Relaxed structures: I4/mcm Ta2Si(101) on Fm-3m Cu(100)

2 cells of Ta2Si(101) on 8 of Cu(100), with [1-1-1] along [011]; the film is strained by +3.7% and +0.4% in the plane and −1.2% along its normal. The learned potential PET-MAD placed the film on the substrate, for up to three pairs of terminations. DFT then relaxed up to 6 Å on each side of the interface, with the rest of the substrate held and the rest of the film rigid, and the same atoms of each slab alone.

The interface (56 Cu, 12 Si and 24 Ta atoms), relaxed in r2SCAN+rVV10:
92
Lattice="-5.0479 0 0 -2.5239 -10.0957 0 0 0 35.84" pbc="T T F"
Cu -5.048 -7.573 6.735
Cu -2.524 -7.573 6.735
Cu -5.048 -5.049 6.735
Cu -2.524 -5.049 6.735
Cu -5.048 -2.525 6.735
Cu -2.524 -2.525 6.735
Cu -2.524 -0.001 6.735
Cu 0 -0.001 6.735
Cu -6.311 -8.835 8.453
Cu -3.787 -8.835 8.453
Cu -6.311 -6.311 8.453
Cu -3.787 -6.311 8.453
Cu -3.787 -3.787 8.453
Cu -1.263 -3.787 8.453
Cu -3.787 -1.263 8.453
Cu -1.263 -1.263 8.453
Cu -5.047 -7.571 10.23
Cu -2.523 -7.571 10.23
Cu -5.047 -5.047 10.23
Cu -2.523 -5.047 10.23
Cu -5.047 -2.523 10.23
Cu -2.523 -2.523 10.23
Cu -2.523 0.001 10.23
Cu 0.001 0.001 10.23
Cu -6.31 -8.834 11.984
Cu -3.786 -8.834 11.984
Cu -6.31 -6.31 11.984
Cu -3.786 -6.31 11.984
Cu -3.786 -3.786 11.984
Cu -1.262 -3.786 11.984
Cu -3.786 -1.262 11.984
Cu -1.262 -1.262 11.984
Cu -5.042 -10.069 13.745
Cu -2.518 -5.027 13.727
Cu -5.11 -7.565 13.793
Cu -2.632 -7.576 13.774
Cu -5.015 -5.045 13.773
Cu -4.97 -2.531 13.782
Cu -2.422 -2.523 13.78
Cu -0.039 -0.008 13.754
Cu -6.438 -6.26 15.426
Cu -3.671 -1.227 15.433
Cu -6.523 -8.856 15.503
Cu -3.87 -6.255 15.634
Cu -3.559 -3.838 15.58
Cu -1.044 -3.784 15.594
Cu -1.161 -1.194 15.622
Cu -3.98 -8.871 15.658
Cu -5.415 -7.491 17.132
Cu -4.698 -2.431 17.16
Cu -2.296 -2.486 17.331
Cu -2.766 -7.566 17.369
Cu -1.998 -5.102 17.44
Cu -3.02 -0.003 17.423
Cu -4.458 -5.682 18.296
Cu -0.763 -0.657 18.319
Ta -4.409 -8.369 19.248
Ta -5.71 -3.337 19.242
Si -6.905 -9.112 19.266
Si -3.134 -4.046 19.301
Ta -1.813 -6.453 19.733
Ta -3.141 -1.399 19.727
Ta -4.394 -5.761 21.034
Ta -0.637 -0.699 21.025
Si -3.075 -8.116 21.37
Si -4.354 -3.071 21.368
Ta -5.627 -8.837 21.685
Ta -1.848 -3.789 21.683
Ta -1.845 -6.403 22.923
Ta -3.115 -1.357 22.922
Si -4.361 -7.124 23.28
Si -0.583 -2.073 23.277
Ta -3.1 -9.476 23.619
Ta -4.362 -4.425 23.622
Ta -5.672 -8.815 24.852
Ta -1.886 -3.767 24.852
Si -5.635 -6.118 25.206
Si -1.849 -1.07 25.206
Ta -3.092 -6.855 25.578
Ta -4.354 -1.807 25.578
Ta -3.114 -9.452 26.777
Ta -4.376 -4.404 26.777
Si -1.871 -5.093 27.095
Si -3.133 -0.045 27.095
Ta -5.567 -7.451 27.487
Ta -1.782 -2.404 27.487
Ta -3.094 -6.841 28.585
Ta -4.356 -1.793 28.585
Ta -4.198 -9.997 29.153
Si -6.793 -9.186 29.208
Ta -5.46 -4.949 29.153
Si -3.007 -4.138 29.208

The strained slab of I4/mcm Ta2Si(101) alone (12 Si and 24 Ta atoms), relaxed in r2SCAN+rVV10:
36
Lattice="-5.0479 0 0 -2.5239 -10.0957 0 0 0 23.04" pbc="T T F"
Si -6.915 -9.107 6.548
Si -3.13 -4.059 6.547
Ta -4.467 -8.331 6.592
Ta -5.729 -3.284 6.592
Ta -1.802 -6.408 7.127
Ta -3.064 -1.361 7.127
Ta -4.394 -5.759 8.236
Ta -0.608 -0.711 8.236
Si -3.039 -8.114 8.64
Si -4.301 -3.066 8.641
Ta -5.572 -8.789 8.978
Ta -1.786 -3.741 8.979
Ta -1.824 -6.372 10.182
Ta -3.086 -1.324 10.182
Si -4.328 -7.075 10.545
Si -0.542 -2.027 10.545
Ta -3.067 -9.434 10.886
Ta -4.329 -4.386 10.886
Ta -5.632 -8.788 12.121
Ta -1.846 -3.74 12.121
Si -5.595 -6.091 12.475
Si -1.81 -1.043 12.475
Ta -3.052 -6.828 12.847
Ta -4.314 -1.78 12.847
Ta -3.074 -9.425 14.046
Ta -4.336 -4.377 14.046
Si -1.831 -5.066 14.364
Si -3.093 -0.018 14.364
Ta -5.527 -7.424 14.756
Ta -1.742 -2.377 14.756
Ta -3.054 -6.814 15.854
Ta -4.316 -1.766 15.854
Ta -4.158 -9.97 16.422
Ta -5.42 -4.922 16.422
Si -6.753 -9.159 16.477
Si -2.967 -4.111 16.477
